Relaxed point defects in Mg2Ge2As3P (C2)

Each is one defect in a periodic cell, named by the atoms that it adds and removes. Nearby atoms may have rearranged, and its site needn't be the most stable one. Unless it was free, the lattice is the bulk crystal's, which may come from another functional.

One Ge vacancy (As24Ge15Mg16P8), relaxed in r2SCAN:
63
Lattice="0 -11.8645 0 -9.6589 5.9322 -5.207 15.1637 -11.8645 -5.2094" pbc="T T T"
As 5.519 -13.635 -10.404
Mg 3.669 -11.888 -9.716
As 7.748 -16.32 -8.988
As 1.651 -13.362 -8.999
As 1.621 -7.504 -8.974
As 7.852 -10.56 -8.811
Ge 6.043 -8.999 -8.447
Ge -0.178 -5.939 -8.414
As 5.902 -14.827 -8.272
P 4.056 -16.238 -7.935
P 10.246 -13.168 -7.776
P 4.177 -10.272 -7.812
Ge 8.428 -17.849 -7.202
Ge 2.278 -9.007 -7.17
Ge 2.267 -3.043 -7.205
Ge -3.952 -5.999 -7.148
Ge 8.227 -12.153 -6.881
As 0.395 -10.432 -6.613
As 6.597 -7.472 -6.624
As 0.423 -4.486 -6.559
Mg 10.875 -14.809 -5.964
Mg 4.61 -5.922 -5.97
Mg 10.857 -20.723 -5.93
Mg 4.755 -11.827 -5.9
Mg -1.593 -8.886 -5.939
Mg -1.594 -2.957 -5.914
Mg -7.755 0.002 -5.822
As 8.966 -16.473 -5.26
As 2.902 -13.559 -5.255
As 9.052 -10.559 -5.183
As 2.769 -7.635 -5.22
As -3.499 -4.627 -5.188
As -3.468 1.283 -5.228
As -9.651 4.214 -5.207
Mg 13.232 -11.937 -4.596
Mg 7.13 -14.762 -4.529
Mg 0.936 -11.908 -4.531
Mg 7.17 -8.894 -4.496
Mg 0.913 -5.944 -4.454
Mg -5.391 -2.913 -4.458
Mg -5.399 2.89 -4.45
As 5.164 -10.419 -3.764
As -1.102 -7.459 -3.799
As 5.138 -4.462 -3.848
As -1.09 -1.536 -3.789
Ge 3.262 -8.972 -3.253
Ge -3.014 -0.096 -3.253
Ge 9.444 -17.821 -3.25
Ge -2.973 -6 -3.24
Ge 3.28 -3.03 -3.229
P 7.586 -13.159 -2.634
P 1.401 -10.26 -2.64
P -4.862 -7.253 -2.626
P 7.602 -7.248 -2.612
P 1.428 -4.315 -2.57
Ge -0.485 -9.006 -2.006
Ge 5.734 -5.979 -2.01
Ge -0.462 -3.049 -1.985
As -2.368 -10.436 -1.471
As 3.873 -7.45 -1.452
As 3.856 -13.411 -1.389
As -2.317 -4.518 -1.419
Mg 1.852 -11.863 -0.713
